Computed properties of LaIrBiO6 (P-31c)

This crystal was built from LaIrSbO6 (P312; itself a constructed crystal) by rearranging the Sb and Ir atoms into a pattern of space group P-31c, then replacing Sb by Bi.

We optimised the atoms and lattice with plane-wave r2SCAN in VASP, keeping the symmetry. For comparison we relaxed it with PBEsol (VASP).

Computing times, on virtual CPUs of a shared Intel Xeon server
Method | k-points | One run
r2SCAN (VASP) | 7×7×3 | 4.3 min on 16 CPUs
PBEsol (VASP) | 7×7×3 | 2.8 min on 8 CPUs
MS-B86bl (VASP) | 7×7×3 | 18 min on 6 CPUs
HSE06 (VASP) | 4×4×2 | 63 min on 16 CPUs
One run is the wall time to compute the 18-atom cell from scratch, at fixed geometry with those k-points, plus any analysis of its bands, orbitals and charges, which differs between methods.

r2SCAN tends to overstate a metal's moments. The density of states is a broadened average over interpolated bands, and can be 20% or more from the value at the Fermi level itself. Bulk LaIrBiO6 was computed with parallel spins. At its relaxed geometry under PBEsol, one antiparallel start ends within 15 meV per magnetic atom, so the true order is left open.

The crystal is trigonal (P-31c). Its primitive cell in fractional coordinates:
a, b, c = 5.53, 5.53, 10.041 Å; α, β, γ = 90°, 90°, 120°
O 0.034 0.374 0.1417
O 0.9723 0.3432 0.6417
O 0.6307 0.66 0.1417
O 0.6616 0.6292 0.6417
O 0.3448 0.9708 0.1417
O 0.3756 0.0324 0.6417
O 0.6307 0.9708 0.3583
O 0.6616 0.0324 0.8583
O 0.3448 0.374 0.3583
O 0.3756 0.3432 0.8583
O 0.034 0.66 0.3583
O 0.9723 0.6292 0.8583
Bi 0.6699 0.3349 0.25
Bi 0.3365 0.6683 0.75
Ir 0.6699 0.3349 0.75
Ir 0.3365 0.6683 0.25
La 0.0032 0.0016 0
La 0.0032 0.0016 0.5

At 0 K, the machine-learned potential SevenNet-l3i5 finds no imaginary vibration in a supercell of 72 atoms.

Method | Formation energy (eV/atom) | Spin moment per atom (μB) | Volume per atom (Å³) | Density of states within 0.4 eV of E_F (states/eV per atom)
r2SCAN | −1.779 | 0.11 | 14.77 | 0.32
PBEsol | −1.697 | 0.11 | 14.60 | 0.44

It has no band gap in r2SCAN, and the states at the Fermi level are mainly Ir d and O p.